Relaxed structures from a DFT study of Cl on N's site in AlN (P63mc)

They can include metastable forms and reference structures, such as a clean host or a free molecule. Learned potentials proposed many of the starting structures, and made any amorphous part.

A periodic cell (Al150ClN149, charge +2), relaxed in DD-r2SCAN (23.6% exact exchange):
300
Lattice="15.468 0 0 -7.734 13.3956 0 0 0 14.8518" pbc="T T T"
Al 0 1.786 0.001
Al 3.092 1.783 0.001
Al 6.184 1.786 0.001
Al 9.279 1.79 0.002
Al 12.374 1.79 0.002
Al -1.551 4.463 0.002
Al 1.545 4.453 0.009
Al 4.64 4.453 0.009
Al 7.735 4.463 0.002
Al 10.826 4.465 0
Al -3.098 7.144 0.002
Al -0.012 7.138 0.016
Al 3.092 7.144 0.034
Al 6.197 7.138 0.016
Al 9.283 7.144 0.002
Al -4.642 9.825 0.001
Al -1.559 9.829 0.009
Al 1.545 9.824 0.034
Al 4.639 9.824 0.034
Al 7.743 9.829 0.009
Al -6.186 12.505 0.001
Al -3.098 12.505 0.001
Al -0.012 12.509 0.009
Al 3.092 12.516 0.016
Al 6.196 12.509 0.009
N 0 1.786 1.889
N 3.092 1.785 1.89
N 6.185 1.786 1.889
N 9.279 1.787 1.891
N 12.374 1.787 1.891
N -1.548 4.464 1.891
N 1.546 4.458 1.892
N 4.639 4.458 1.892
N 7.733 4.464 1.891
N 10.826 4.465 1.889
N -3.096 7.145 1.891
N -0.008 7.141 1.896
N 6.193 7.141 1.896
N 9.28 7.145 1.891
N 3.092 7.152 1.935
N -4.642 9.825 1.889
N -1.554 9.828 1.892
N 1.552 9.82 1.935
N 4.633 9.82 1.935
N 7.739 9.828 1.892
N -6.187 12.504 1.89
N -3.096 12.504 1.89
N -0.008 12.506 1.892
N 3.092 12.511 1.896
N 6.192 12.506 1.892
Al 1.546 0.893 2.474
Al 4.638 0.893 2.474
Al 7.731 0.899 2.475
Al 10.826 0.904 2.478
Al 13.922 0.899 2.475
Al -0.006 3.568 2.475
Al 3.092 3.565 2.477
Al 6.19 3.568 2.475
Al 9.281 3.573 2.474
Al 12.371 3.573 2.474
Al -1.558 6.246 2.478
Al 1.529 6.237 2.467
Al 4.656 6.237 2.467
Al 7.742 6.246 2.478
Al 10.826 6.25 2.474
Al -3.101 8.929 2.475
Al -0.022 8.924 2.467
Al 3.092 8.931 2.521
Al 6.207 8.924 2.467
Al 9.286 8.929 2.475
Al -4.642 11.611 2.474
Al -1.554 11.613 2.477
Al 1.541 11.632 2.467
Al 4.643 11.632 2.467
Al 7.739 11.613 2.477
N 1.546 0.893 4.365
N 4.639 0.893 4.365
N 7.732 0.9 4.365
N 10.826 0.9 4.368
N 13.921 0.9 4.365
N -0.007 3.568 4.365
N 3.092 3.571 4.368
N 6.192 3.568 4.365
N 9.281 3.573 4.365
N 12.372 3.573 4.365
N -1.554 6.248 4.368
N 1.524 6.232 4.352
N 4.661 6.232 4.352
N 7.738 6.248 4.368
N 10.826 6.25 4.365
N -3.101 8.928 4.365
N -0.029 8.922 4.352
N 6.214 8.922 4.352
N 9.286 8.928 4.365
N -4.642 11.61 4.365
N -1.55 11.611 4.368
N 1.539 11.638 4.352
N 4.645 11.638 4.352
N 7.734 11.611 4.368
N 3.092 8.931 4.508
Al 0 1.785 4.947
Al 3.092 1.782 4.949
Al 6.184 1.785 4.947
Al 9.279 1.792 4.949
Al 12.373 1.792 4.949
Al 1.536 4.445 4.947
Al 4.648 4.445 4.947
Al -1.553 4.462 4.949
Al 7.737 4.462 4.949
Al 10.826 4.465 4.948
Al 3.092 7.046 4.883
Al -3.1 7.142 4.949
Al -0.014 7.137 4.944
Al 6.199 7.137 4.944
Al 9.285 7.142 4.949
Al -4.642 9.826 4.947
Al -1.57 9.826 4.947
Al 7.755 9.826 4.947
Al 1.46 9.873 4.883
Al 4.725 9.873 4.883
Al -6.184 12.505 4.949
Al -3.099 12.505 4.949
Al -0.015 12.521 4.947
Al 3.092 12.518 4.944
Al 6.199 12.521 4.947
Al 3.092 8.931 6.748
N 0 1.785 6.837
N 3.092 1.785 6.841
N 6.184 1.785 6.837
N 9.28 1.787 6.841
N 12.372 1.787 6.841
N -1.549 4.466 6.841
N 1.543 4.459 6.84
N 4.641 4.459 6.84
N 7.733 4.466 6.841
N 10.826 4.465 6.839
N -3.095 7.144 6.841
N 0.003 7.147 6.843
N 3.092 7.101 6.782
N 6.182 7.147 6.843
N 9.279 7.144 6.841
N -4.642 9.826 6.837
N -1.555 9.825 6.84
N 1.508 9.845 6.782
N 4.677 9.845 6.782
N 7.739 9.825 6.84
N -6.187 12.504 6.841
N -3.096 12.504 6.841
N -0.006 12.508 6.84
N 3.092 12.498 6.843
N 6.19 12.508 6.84
Al 1.546 0.893 7.422
Al 4.639 0.893 7.422
Al 7.731 0.902 7.417
Al 10.826 0.899 7.423
Al 13.921 0.902 7.417
Al -0.008 3.567 7.417
Al 3.092 3.565 7.42
Al 6.193 3.567 7.417
Al 9.282 3.574 7.422
Al 12.37 3.574 7.422
Al -1.553 6.249 7.423
Al 1.539 6.238 7.406
Al 4.646 6.238 7.406
Al 7.738 6.249 7.423
Al 10.826 6.248 7.422
Al -3.104 8.927 7.417
Al -0.016 8.931 7.406
Al 6.201 8.931 7.406
Al 9.288 8.927 7.417
Al -4.642 11.61 7.422
Al -1.554 11.613 7.42
Al 1.538 11.622 7.406
Al 4.647 11.622 7.406
Al 7.739 11.613 7.42
Cl 3.092 8.931 9.22
N 1.544 0.894 9.315
N 4.641 0.894 9.315
N 7.732 0.911 9.31
N 10.826 0.892 9.317
N 13.921 0.911 9.31
N -0.016 3.563 9.31
N 3.092 3.574 9.319
N 6.2 3.563 9.31
N 9.283 3.574 9.314
N 12.37 3.574 9.314
N 1.529 6.221 9.313
N 4.656 6.221 9.313
N 10.826 6.248 9.314
N -1.547 6.252 9.317
N 7.731 6.252 9.317
N -3.111 8.923 9.31
N -0.036 8.931 9.313
N 6.221 8.931 9.313
N 9.295 8.923 9.31
N -4.642 11.608 9.315
N -1.547 11.609 9.319
N 1.527 11.64 9.313
N 4.657 11.64 9.313
N 7.732 11.609 9.319
Al -0.001 1.786 9.9
Al 3.092 1.778 9.9
Al 6.185 1.786 9.9
Al 9.281 1.795 9.9
Al 12.371 1.795 9.9
Al 1.517 4.415 9.901
Al 4.668 4.415 9.901
Al -1.557 4.463 9.9
Al 7.741 4.463 9.9
Al 10.826 4.465 9.9
Al -3.102 7.138 9.9
Al -0.017 7.136 9.915
Al 6.201 7.136 9.915
Al 9.286 7.138 9.9
Al -4.642 9.824 9.9
Al -1.606 9.824 9.901
Al 7.791 9.824 9.901
Al -6.182 12.507 9.9
Al -3.102 12.507 9.9
Al 3.092 12.521 9.915
Al -0.031 12.553 9.901
Al 6.215 12.553 9.901
Al 3.092 6.8 10.028
Al 1.247 9.996 10.028
Al 4.937 9.996 10.028
N -0.001 1.786 11.79
N 3.092 1.787 11.789
N 6.185 1.786 11.79
N 9.279 1.786 11.79
N 12.373 1.786 11.79
N -1.547 4.465 11.79
N 1.545 4.469 11.791
N 4.639 4.469 11.791
N 7.732 4.465 11.79
N 10.826 4.465 11.79
N -3.095 7.145 11.79
N 0.002 7.147 11.803
N 3.092 7.131 11.825
N 6.182 7.147 11.803
N 9.279 7.145 11.79
N -4.642 9.824 11.79
N -1.545 9.822 11.791
N 1.534 9.83 11.825
N 4.651 9.83 11.825
N 7.729 9.822 11.791
N -6.189 12.503 11.789
N -3.095 12.503 11.789
N 0.002 12.501 11.791
N 3.092 12.498 11.803
N 6.182 12.501 11.791
Al 1.546 0.893 12.378
Al 4.638 0.893 12.378
Al 7.732 0.901 12.381
Al 10.826 0.904 12.38
Al 13.921 0.901 12.381
Al -0.007 3.568 12.381
Al 3.092 3.566 12.38
Al 6.192 3.568 12.381
Al 9.281 3.573 12.377
Al 12.371 3.573 12.377
Al -1.558 6.246 12.38
Al 1.522 6.237 12.422
Al 4.662 6.237 12.422
Al 7.742 6.246 12.38
Al 10.826 6.25 12.377
Al -3.102 8.928 12.381
Al -0.026 8.918 12.422
Al 3.092 8.931 12.409
Al 6.21 8.918 12.422
Al 9.286 8.928 12.381
Al -4.642 11.611 12.378
Al -1.554 11.613 12.38
Al 1.544 11.637 12.422
Al 4.64 11.637 12.422
Al 7.738 11.613 12.38
N 1.545 0.893 14.266
N 4.639 0.893 14.266
N 7.733 0.893 14.267
N 10.826 0.894 14.267
N 13.919 0.893 14.267
N -0.001 3.573 14.267
N 3.092 3.572 14.266
N 6.186 3.573 14.267
N 9.279 3.572 14.266
N 12.373 3.572 14.266
N -1.549 6.251 14.267
N 1.547 6.252 14.296
N 4.638 6.252 14.296
N 7.733 6.251 14.267
N 10.826 6.252 14.266
N -3.095 8.93 14.267
N 0 8.931 14.296
N 3.092 8.931 14.286
N 6.184 8.931 14.296
N 9.279 8.93 14.267
N -4.642 11.61 14.266
N -1.548 11.61 14.266
N 1.546 11.608 14.296
N 4.639 11.608 14.296
N 7.733 11.61 14.266

A periodic cell (Al150ClN149, charge +1, net moment 1 μB), relaxed in DD-r2SCAN (23.6% exact exchange):
300
Lattice="15.468 0 0 -7.734 13.3956 0 0 0 14.8518" pbc="T T T"
Al -0.003 1.8 0.012
Al -3.084 7.137 0.012
Al -4.636 9.824 0.002
Al 7.741 9.828 0.001
Al -6.185 12.508 0.002
Al -3.096 12.502 -0.001
N -1.621 4.423 1.837
N 1.588 4.408 1.834
Cl 3.044 7.117 1.826
N -0.029 7.21 1.834
N -0.005 1.81 1.903
N 3.102 1.781 1.891
N 6.189 1.77 1.885
N 9.275 1.784 1.89
N 12.362 1.772 1.888
N 4.672 4.436 1.884
N 7.732 4.466 1.894
N 10.809 4.463 1.888
N -3.076 7.13 1.903
N 6.222 7.146 1.888
N 9.302 7.151 1.888
N -4.634 9.823 1.892
N -1.548 9.834 1.891
N 7.736 9.825 1.894
N 1.536 9.867 1.884
N 4.658 9.854 1.888
N -6.185 12.509 1.892
N -3.097 12.502 1.889
N -0.014 12.513 1.885
N 3.092 12.501 1.894
N 6.203 12.519 1.888
Al 1.539 0.907 2.475
Al 4.637 0.884 2.475
Al 7.732 0.893 2.475
Al 10.823 0.896 2.476
Al 13.926 0.913 2.476
Al 6.215 3.527 2.476
Al -0.04 3.625 2.503
Al 3.098 3.557 2.478
Al 9.281 3.568 2.476
Al 12.346 3.557 2.467
Al -1.522 6.192 2.503
Al 10.846 6.247 2.476
Al 7.791 6.251 2.475
Al -3.087 8.918 2.475
Al -0.011 8.944 2.478
Al 6.203 8.94 2.489
Al 9.292 8.935 2.476
Al -4.641 11.61 2.474
Al -1.557 11.613 2.475
Al 7.743 11.618 2.476
Al 1.521 11.658 2.476
Al 4.668 11.661 2.475
Al 4.913 6.092 2.589
Al 3.091 9.247 2.589
Al 1.049 5.965 2.668
N 1.547 0.889 4.368
N 4.64 0.893 4.366
N 7.732 0.893 4.365
N 10.824 0.891 4.366
N 13.915 0.887 4.368
N -0.004 3.543 4.415
N 3.092 3.576 4.375
N 6.183 3.573 4.367
N 9.277 3.571 4.366
N 12.37 3.57 4.363
N 4.658 6.247 4.396
N -1.575 6.264 4.415
N 1.553 6.256 4.437
N 7.73 6.253 4.365
N 10.818 6.25 4.368
N -3.098 8.934 4.368
N 0.002 8.928 4.375
N 3.097 8.949 4.396
N 6.184 8.93 4.377
N 9.279 8.931 4.366
N -4.641 11.61 4.365
N -1.547 11.611 4.366
N 1.545 11.607 4.367
N 4.64 11.607 4.365
N 7.732 11.609 4.366
Al -0.004 1.767 4.963
Al 3.09 1.779 4.952
Al 6.186 1.78 4.955
Al 9.279 1.786 4.952
Al 12.373 1.787 4.951
Al 1.536 4.443 4.998
Al 4.636 4.441 4.989
Al -1.549 4.465 4.96
Al 7.737 4.463 4.954
Al 10.827 4.465 4.951
Al -0.026 7.148 4.998
Al 3.095 7.146 4.981
Al 9.284 7.147 4.954
Al -3.113 7.152 4.963
Al 6.21 7.156 4.991
Al -4.641 9.827 4.95
Al -1.556 9.825 4.952
Al 1.523 9.833 4.989
Al 4.661 9.839 4.991
Al 7.743 9.829 4.955
Al -6.185 12.502 4.95
Al -3.097 12.502 4.951
Al -0.007 12.506 4.955
Al 3.092 12.508 4.954
Al 6.19 12.506 4.954
N 3.093 1.784 6.842
N 6.186 1.786 6.842
N 9.278 1.786 6.841
N 12.372 1.784 6.841
N 7.732 4.466 6.841
N 10.824 4.466 6.841
N 9.276 7.146 6.842
N -4.644 9.826 6.841
N -1.55 9.826 6.842
N 7.734 9.824 6.843
N -6.188 12.5 6.841
N -3.095 12.503 6.841
N -0.001 12.503 6.842
N 3.093 12.502 6.841
N 6.186 12.499 6.842
N -0.001 1.773 6.853
N -1.553 4.462 6.851
N 1.548 4.463 6.877
N 4.64 4.467 6.866
N -0.002 7.148 6.877
N 3.102 7.15 6.864
N 6.187 7.145 6.867
N -3.106 7.151 6.853
N 1.548 9.824 6.866
N 4.641 9.825 6.867
Al 1.546 0.887 7.429
Al 4.639 0.89 7.426
Al 7.733 0.894 7.427
Al 10.826 0.896 7.425
Al 13.917 0.89 7.429
Al -0.012 3.561 7.427
Al 3.093 3.56 7.439
Al 6.195 3.567 7.432
Al 9.281 3.571 7.425
Al 12.369 3.57 7.427
Al -1.563 6.248 7.427
Al 7.742 6.247 7.435
Al 1.548 6.253 7.446
Al 10.822 6.251 7.429
Al -3.1 8.934 7.429
Al -0.012 8.937 7.439
Al 6.197 8.937 7.441
Al 9.283 8.932 7.429
Al -4.642 11.61 7.427
Al -1.551 11.611 7.426
Al 1.545 11.62 7.432
Al 4.64 11.62 7.435
Al 7.736 11.612 7.429
Al 4.642 6.253 7.455
Al 3.095 8.932 7.455
N 1.547 0.89 9.317
N 4.641 0.892 9.315
N 7.734 0.894 9.315
N 10.825 0.893 9.314
N 13.917 0.891 9.316
N -0.007 3.567 9.314
N 3.097 3.563 9.32
N 6.194 3.569 9.316
N 9.279 3.571 9.314
N 12.368 3.569 9.316
N -1.556 6.249 9.314
N 7.739 6.249 9.32
N 1.554 6.256 9.348
N 10.823 6.25 9.316
N -3.097 8.934 9.317
N -0.007 8.939 9.32
N 6.194 8.935 9.323
N 9.281 8.931 9.319
N -4.642 11.61 9.318
N -1.548 11.612 9.315
N 1.546 11.618 9.316
N 4.64 11.617 9.32
N 7.734 11.611 9.319
N 4.638 6.255 9.353
N 3.095 8.928 9.353
Al -0.003 1.78 9.896
Al 3.093 1.775 9.902
Al 6.188 1.781 9.9
Al 9.28 1.787 9.899
Al 12.372 1.785 9.898
Al 1.542 4.447 9.883
Al 4.645 4.447 9.89
Al -1.554 4.462 9.894
Al 7.738 4.463 9.902
Al 10.824 4.465 9.898
Al -3.101 7.146 9.896
Al 3.094 7.145 9.935
Al 9.286 7.146 9.904
Al -0.019 7.151 9.883
Al 6.205 7.151 9.895
Al -4.641 9.826 9.904
Al -1.557 9.83 9.902
Al 1.533 9.838 9.89
Al 4.655 9.837 9.895
Al 7.743 9.829 9.906
Al -6.186 12.503 9.904
Al -3.096 12.502 9.901
Al -0.005 12.507 9.9
Al 3.093 12.509 9.902
Al 6.19 12.507 9.904
N -0.001 1.779 11.785
N 3.093 1.777 11.789
N 6.187 1.781 11.79
N 9.28 1.786 11.79
N 12.373 1.782 11.786
N 1.543 4.441 11.766
N 4.649 4.443 11.774
N -1.551 4.464 11.782
N 7.735 4.466 11.793
N 10.822 4.468 11.786
N -3.101 7.148 11.785
N 9.287 7.148 11.794
N -0.024 7.155 11.766
N 6.213 7.154 11.781
N -4.64 9.826 11.795
N -1.555 9.829 11.789
N 1.532 9.844 11.774
N 4.66 9.842 11.781
N 7.739 9.828 11.797
N -6.186 12.503 11.795
N -3.096 12.502 11.791
N -0.006 12.507 11.79
N 3.093 12.504 11.793
N 6.192 12.507 11.794
N 3.097 7.147 11.9
Al 1.475 6.211 12.303
Al 4.711 6.212 12.313
Al 3.094 9.013 12.313
Al 1.543 0.892 12.379
Al 4.639 0.889 12.375
Al 7.734 0.894 12.373
Al 10.827 0.898 12.375
Al 13.922 0.898 12.377
Al -0.012 3.559 12.364
Al 3.095 3.559 12.359
Al 6.198 3.558 12.372
Al 9.284 3.571 12.375
Al 12.366 3.569 12.362
Al -1.565 6.249 12.364
Al 7.754 6.25 12.375
Al 10.831 6.251 12.376
Al -3.097 8.929 12.379
Al -0.011 8.94 12.359
Al 6.199 8.938 12.373
Al 9.286 8.933 12.379
Al -4.641 11.61 12.378
Al -1.552 11.612 12.375
Al 1.539 11.628 12.372
Al 4.648 11.629 12.375
Al 7.738 11.614 12.379
N -0.005 3.573 14.247
N 3.105 3.572 14.245
N 12.357 3.563 14.242
N -1.549 6.248 14.247
N 1.511 6.232 14.19
N 4.676 6.233 14.213
N 0.005 8.942 14.245
N 3.095 8.972 14.213
N 1.543 0.899 14.271
N 4.64 0.892 14.266
N 7.734 0.894 14.263
N 10.824 0.893 14.265
N 13.922 0.9 14.267
N 6.193 3.568 14.264
N 9.278 3.571 14.265
N 10.833 6.25 14.267
N 7.742 6.251 14.269
Al 3.088 7.142 14.257
N -3.091 8.926 14.271
N 6.185 8.93 14.27
N 9.282 8.932 14.27
N -4.642 11.61 14.269
N -1.549 11.611 14.266
N 1.545 11.618 14.264
N 4.644 11.618 14.269
N 7.735 11.611 14.27
Al 3.093 1.785 14.85
Al 6.187 1.778 14.844
Al 9.28 1.786 14.848
Al 12.371 1.788 14.848
Al -1.566 4.455 14.826
Al 1.549 4.451 14.822
Al 4.646 4.451 14.832
Al 7.739 4.462 14.848
Al 10.827 4.463 14.848
Al 6.202 7.145 14.836
Al 9.295 7.146 14.848
Al -0.012 7.155 14.822
Al -1.548 9.825 14.85
Al 1.537 9.837 14.832
Al 4.647 9.837 14.836
Al -0.007 12.508 14.844
Al 3.093 12.51 14.848
Al 6.195 12.515 14.848

A periodic cell (Al150ClN149), relaxed in DD-r2SCAN (23.6% exact exchange):
300
Lattice="15.468 0 0 -7.734 13.3956 0 0 0 14.8518" pbc="T T T"
Al -0.001 1.786 0.003
Al 3.089 1.784 0.004
Al 12.377 1.784 0.004
Al -1.544 4.463 0.004
Al 1.543 4.463 0.004
Al -0.001 7.145 0.005
Al -1.546 9.824 0.004
Al 1.545 9.824 0.004
Al -6.188 12.507 0.004
Al -3.094 12.503 0.005
Al -0.001 12.501 0.004
Al 3.092 12.503 0.006
Al 6.186 12.507 0.004
Al 7.733 6.252 1.542
N 7.733 4.375 1.687
N 6.108 7.19 1.687
N 9.359 7.19 1.686
N -0.001 1.786 1.893
N 3.093 1.79 1.895
N 6.183 1.788 1.89
N 9.284 1.788 1.89
N 12.373 1.79 1.895
N -1.551 4.464 1.895
N 1.549 4.464 1.895
N 4.655 4.474 1.877
N 10.811 4.474 1.877
N -3.094 7.141 1.89
N -0.001 7.143 1.895
N 3.092 7.14 1.89
N -4.644 9.826 1.89
N -1.548 9.823 1.893
N 1.547 9.823 1.893
N 4.643 9.826 1.89
N 7.733 9.806 1.877
N -6.191 12.501 1.895
N -3.095 12.503 1.895
N -0.001 12.504 1.893
N 3.094 12.503 1.895
N 6.189 12.501 1.895
Al 1.546 0.893 2.477
Al 4.64 0.896 2.478
Al 7.733 0.897 2.475
Al 10.827 0.896 2.478
Al 13.921 0.893 2.477
Al -0.001 3.572 2.477
Al 3.106 3.58 2.475
Al 6.212 3.585 2.457
Al 9.255 3.586 2.457
Al 12.361 3.58 2.475
Al -1.55 6.25 2.478
Al 1.548 6.25 2.478
Al 4.663 6.267 2.457
Al 10.803 6.267 2.457
Al -3.097 8.929 2.475
Al -0.001 8.93 2.477
Al 3.096 8.929 2.475
Al 6.185 8.902 2.457
Al 9.281 8.902 2.457
Al -4.643 11.608 2.478
Al -1.548 11.61 2.478
Al 1.546 11.61 2.478
Al 4.642 11.608 2.478
Al 7.733 11.595 2.475
Cl 7.734 6.252 3.655
N 1.547 0.893 4.367
N 4.643 0.898 4.367
N 7.733 0.898 4.368
N 10.824 0.898 4.367
N 13.92 0.893 4.367
N -0.001 3.573 4.367
N 3.111 3.583 4.369
N 6.22 3.598 4.375
N 9.246 3.598 4.375
N 12.356 3.583 4.369
N -1.553 6.251 4.367
N 1.552 6.251 4.367
N 4.679 6.268 4.374
N 10.788 6.268 4.374
N -3.098 8.928 4.368
N -0.001 8.93 4.366
N 3.097 8.928 4.368
N 6.192 8.888 4.375
N 9.275 8.889 4.374
N -4.644 11.605 4.367
N -1.548 11.61 4.366
N 1.546 11.61 4.366
N 4.642 11.605 4.367
N 7.733 11.589 4.369
Al -0.001 1.786 4.95
Al 3.095 1.791 4.948
Al 12.371 1.791 4.948
Al -1.553 4.466 4.948
Al 1.551 4.466 4.948
Al -0.001 7.144 4.948
Al -6.19 12.498 4.948
Al -3.095 12.503 4.948
Al 3.093 12.503 4.948
Al 6.189 12.498 4.948
Al 6.189 1.796 4.953
Al 9.278 1.796 4.953
Al 4.663 4.479 4.966
Al 10.803 4.479 4.966
Al -3.104 7.141 4.953
Al 3.102 7.141 4.953
Al -4.649 9.817 4.953
Al -1.549 9.823 4.95
Al 1.548 9.823 4.95
Al 4.647 9.817 4.953
Al 7.733 9.796 4.966
Al -0.001 12.505 4.95
Al 7.733 4.446 5.147
Al 6.169 7.154 5.147
Al 9.298 7.155 5.146
N -0.001 1.786 6.84
N 3.09 1.785 6.839
N 6.175 1.773 6.846
N 9.292 1.773 6.846
N 12.376 1.785 6.839
N -1.545 4.464 6.839
N 1.544 4.464 6.839
N -3.077 7.141 6.846
N -0.001 7.146 6.837
N 3.076 7.141 6.846
N -4.636 9.84 6.846
N -1.547 9.824 6.84
N 1.545 9.824 6.84
N 4.634 9.84 6.846
N -6.188 12.506 6.839
N -3.093 12.502 6.837
N -0.001 12.502 6.84
N 3.092 12.502 6.837
N 6.187 12.506 6.839
N 4.641 4.466 6.866
N 10.825 4.466 6.865
N 7.733 9.821 6.865
N 7.733 4.348 7.005
N 6.085 7.203 7.005
N 9.381 7.203 7.004
Al 7.733 6.251 7.273
Al 1.544 0.894 7.424
Al 4.633 0.885 7.423
Al 7.733 0.893 7.423
Al 10.833 0.885 7.423
Al 13.922 0.894 7.424
Al -0.001 3.57 7.424
Al 3.086 3.568 7.424
Al 12.38 3.568 7.424
Al -1.537 6.25 7.423
Al 1.536 6.25 7.423
Al -3.094 8.931 7.423
Al -0.001 8.931 7.422
Al 3.092 8.931 7.423
Al -4.638 11.619 7.423
Al -1.547 11.61 7.422
Al 1.546 11.61 7.422
Al 4.636 11.619 7.423
Al 7.733 11.618 7.424
Al 6.16 3.536 7.491
Al 9.306 3.536 7.491
Al 4.595 6.247 7.49
Al 10.871 6.247 7.49
Al 6.168 8.972 7.49
Al 9.298 8.971 7.49
N 1.544 0.894 9.315
N 4.634 0.888 9.314
N 7.733 0.887 9.313
N 10.833 0.888 9.314
N 13.922 0.894 9.315
N -0.001 3.57 9.315
N 3.079 3.564 9.313
N 12.387 3.564 9.313
N -1.54 6.249 9.314
N 1.538 6.249 9.314
N 7.733 6.251 9.293
N -3.089 8.933 9.313
N -0.001 8.93 9.315
N 3.088 8.933 9.313
N -4.64 11.618 9.314
N -1.548 11.61 9.315
N 1.546 11.61 9.315
N 4.638 11.618 9.314
N 7.733 11.625 9.313
N 6.165 3.555 9.369
N 9.302 3.555 9.369
N 4.614 6.241 9.369
N 10.852 6.241 9.368
N 6.183 8.958 9.369
N 9.284 8.958 9.368
Al -0.001 1.786 9.9
Al 3.089 1.782 9.9
Al 6.183 1.765 9.906
Al 9.283 1.765 9.906
Al 12.377 1.782 9.9
Al -1.542 4.464 9.9
Al 1.541 4.464 9.9
Al 4.616 4.452 9.911
Al 7.733 4.475 9.872
Al 10.85 4.452 9.911
Al -0.001 7.145 9.901
Al 6.195 7.139 9.872
Al 9.271 7.139 9.872
Al -3.074 7.152 9.906
Al 3.073 7.152 9.906
Al -4.624 9.837 9.906
Al -1.544 9.826 9.899
Al 1.543 9.826 9.899
Al 4.623 9.837 9.906
Al 7.733 9.85 9.911
Al -6.186 12.508 9.9
Al -3.094 12.502 9.901
Al -0.001 12.499 9.899
Al 3.092 12.502 9.901
Al 6.185 12.508 9.9
N -0.001 1.786 11.793
N 3.091 1.782 11.793
N 6.186 1.761 11.787
N 9.281 1.761 11.787
N 12.375 1.782 11.793
N -1.543 4.466 11.793
N 1.542 4.466 11.793
N 4.618 4.453 11.784
N 7.733 4.465 11.805
N 10.849 4.453 11.784
N -0.001 7.147 11.792
N 6.186 7.145 11.805
N 9.28 7.145 11.805
N -3.072 7.156 11.787
N 3.071 7.156 11.787
N -4.62 9.837 11.787
N -1.543 9.826 11.792
N 1.541 9.826 11.792
N 4.619 9.837 11.787
N 7.733 9.849 11.784
N -6.186 12.506 11.793
N -3.092 12.502 11.792
N -0.001 12.497 11.792
N 3.091 12.502 11.792
N 6.184 12.506 11.793
Al 6.164 3.552 12.323
Al 9.303 3.552 12.323
Al 4.611 6.242 12.323
Al 10.856 6.242 12.323
Al 6.18 8.961 12.323
Al 9.286 8.961 12.323
Al 1.545 0.894 12.379
Al 4.635 0.887 12.378
Al 7.733 0.883 12.378
Al 10.831 0.887 12.378
Al 13.921 0.894 12.379
Al -0.001 3.571 12.379
Al 3.081 3.565 12.38
Al 12.386 3.565 12.38
Al -1.54 6.251 12.378
Al 1.538 6.251 12.378
Al 7.733 6.251 12.361
Al -3.086 8.935 12.378
Al -0.001 8.931 12.377
Al 3.084 8.936 12.378
Al -4.638 11.617 12.378
Al -1.547 11.609 12.377
Al 1.545 11.609 12.377
Al 4.636 11.617 12.378
Al 7.733 11.624 12.38
N 6.145 3.538 14.2
N 9.321 3.538 14.2
N 4.589 6.233 14.2
N 10.878 6.233 14.2
N 6.177 8.984 14.2
N 9.289 8.984 14.2
N 1.544 0.894 14.27
N 4.632 0.886 14.269
N 7.733 0.893 14.27
N 10.834 0.886 14.269
N 13.922 0.894 14.27
N -0.001 3.57 14.27
N 3.083 3.566 14.27
N 12.384 3.566 14.27
N -1.538 6.248 14.269
N 1.536 6.248 14.269
N 7.733 6.252 14.345
N -3.094 8.931 14.27
N -0.001 8.93 14.27
N 3.092 8.931 14.27
N -4.639 11.62 14.269
N -1.548 11.61 14.27
N 1.546 11.61 14.27
N 4.637 11.62 14.269
N 7.733 11.622 14.27
Al 7.733 4.326 14.689
Al 6.066 7.214 14.689
Al 9.401 7.214 14.689
Al 6.175 1.773 14.848
Al 9.291 1.773 14.848
Al 4.633 4.461 14.829
Al 10.834 4.461 14.829
Al -3.077 7.141 14.848
Al 3.076 7.141 14.848
Al -4.635 9.84 14.848
Al 4.634 9.84 14.848
Al 7.733 9.832 14.829
